Relaxed structures: Fm-3m Au(110) on P6/mmm VB2(10-11)

2 cells of Au(110) on 2 of VB2(10-11), with [1-10] along [1-210]; the film is strained by +2.7% and −3.5% in the plane and +0.9% along its normal. The learned potential PET-MAD placed the film on the substrate, for up to three pairs of terminations. DFT then relaxed up to 6 Å on each side of the interface, with the rest of the substrate held and the rest of the film rigid, and the same atoms of each slab alone.

The interface (Au16B24V12), relaxed in r2SCAN+rVV10:
52
Lattice="2.9856 0 0 0 7.9332 0 0 0 35.84" pbc="T T F"
B 0.001 1.213 6.629
B 1.494 5.179 6.629
B 1.493 1.85 7.054
V 0 3.562 7.051
B 0 5.816 7.054
V 1.493 7.529 7.051
B 1.493 2.905 8.552
B 0 6.872 8.552
V 0.001 1.208 8.924
V 1.494 5.175 8.924
B 0 3.472 9.215
B 1.493 7.438 9.215
B 1.492 0.622 10.527
B 2.985 4.589 10.527
V 1.493 2.877 10.848
V 0 6.844 10.848
B 0 1.175 11.175
B 1.493 5.141 11.175
B 0 2.298 12.482
B 1.493 6.265 12.482
V 1.493 0.598 12.79
V 0 4.564 12.789
B 1.493 2.855 13.138
B 0 6.823 13.137
B 0 0.014 14.441
B 1.493 3.982 14.438
V 1.493 6.255 14.75
V 0 2.289 14.756
B 1.493 0.584 15.11
B 0 4.555 15.105
B 1.493 1.639 16.535
B 0 5.609 16.534
V 1.493 3.91 16.62
V 0 7.871 16.627
B 0 2.215 17.088
B 1.493 6.191 17.085
Au 0 3.471 18.895
Au 1.493 7.391 18.942
Au 2.985 1.271 20.515
Au 2.985 5.593 20.557
Au 1.492 3.431 21.637
Au 1.492 7.422 22.106
Au 2.984 1.59 23.408
Au 2.984 5.335 23.424
Au 1.492 3.464 24.909
Au 1.492 7.431 24.909
Au 0.001 1.48 26.348
Au 0.001 5.446 26.348
Au 1.494 3.461 27.921
Au 1.494 7.428 27.921
Au 0.003 1.478 29.219
Au 0.003 5.445 29.219

The strained slab of Fm-3m Au(110) alone (Au16), relaxed in r2SCAN+rVV10:
16
Lattice="2.9856 0 0 0 7.9332 0 0 0 24" pbc="T T F"
Au 1.492 3.434 6.973
Au 1.492 7.4 6.973
Au 2.984 1.451 8.261
Au 2.984 5.417 8.261
Au 1.49 3.434 9.809
Au 1.49 7.401 9.809
Au 2.982 1.451 11.244
Au 2.982 5.418 11.244
Au 1.489 3.434 12.745
Au 1.489 7.401 12.745
Au 2.984 1.45 14.184
Au 2.984 5.416 14.184
Au 1.491 3.431 15.757
Au 1.491 7.398 15.757
Au 0 1.448 17.056
Au 0 5.415 17.056
